Relaxed point defects in Gd2Mo3O12 (P-421m)

Each is one defect in a periodic cell, named by the atoms that it adds and removes. Nearby atoms may have rearranged, and its site needn't be the most stable one. Unless it was free, the lattice is the bulk crystal's, which may come from another functional.

One interstitial Mg atom (Gd8MgMo12O48), relaxed in r2SCAN with the lattice free:
69
Lattice="-7.3248 -7.3137 0.0054 -7.2672 7.256 -0.0539 -0.118 -21.8156 -10.7574" pbc="T T T"
Mo -7.299 -21.833 -10.718
Mo -7.567 -14.573 -10.679
Mo -3.954 -25.263 -10.604
O -7.818 -20.361 -9.919
O -9.752 -18.312 -9.758
O -5.078 -18.028 -9.792
O -7.121 -16.011 -9.782
O -2.328 -18.555 -9.747
O -7.023 -23.002 -9.453
O -12.482 -17.726 -9.5
O -7.709 -13.271 -9.538
O -4.422 -21.201 -9.212
Gd -8.796 -19.517 -7.983
Gd -5.991 -16.946 -7.947
O -3.785 -12.841 -7.822
Mo -5.096 -20.406 -7.728
O -6.535 -19.207 -7.657
O -3.799 -16.183 -7.68
Gd -8.824 -12.26 -7.744
Gd -13.375 -16.699 -7.607
O -9.408 -14.537 -7.534
O -8.311 -17.212 -7.427
O -6.08 -14.594 -7.371
O -6.425 -11.77 -7.383
O -8.38 -9.968 -7.422
O -1.497 -14.451 -7.324
O -11.033 -12.028 -7.273
O -11.106 -16.855 -7.106
Mo -2.27 -15.951 -6.857
O -12.974 -14.58 -6.872
Mo -5.292 -13.084 -6.949
Mo -9.555 -16.101 -6.763
O -1.692 -12.201 -5.66
O -6.025 -16.876 -5.608
O -8.626 -12.34 -5.483
O -6.211 -9.693 -5.299
O -4.973 -13.01 -5.208
O -9.733 -8.811 -5.165
O -2.02 -8.57 -5.042
Mo -8.895 -5.149 -3.977
Mo -5.742 -2.327 -3.937
Mo -8.831 -12.538 -3.728
Mo -6 -9.426 -3.592
O -7.227 -5.458 -3.465
O -4.898 -3.817 -3.498
O -11.999 -8.281 -3.413
O -9.968 -6.485 -3.427
O -4.654 -8.271 -3.287
O -9.586 -3.696 -3.286
O -7.357 -13.472 -3.212
O -2.853 -6.359 -3.098
O -7.274 -2.165 -3.113
O -9.182 -10.946 -2.951
O -7.451 -8.649 -2.964
Gd -12.427 -5.959 -2.99
O -5.668 -10.971 -2.806
Gd -9.711 -8.799 -2.845
Gd -9.51 -1.385 -2.81
Gd -5.057 -5.951 -2.649
O -11.111 -5.317 -1.062
O -10.629 -2.403 -1.063
O -6.206 -6.935 -0.986
O -8.506 -0.559 -0.967
O -5.693 0.192 -0.973
O -4.259 -4.825 -0.862
O -3.672 -1.936 -0.84
O -1.77 -0.205 -0.725
Mg -3.764 0.1 -0.209
Mo -10.891 -3.817 -0.056
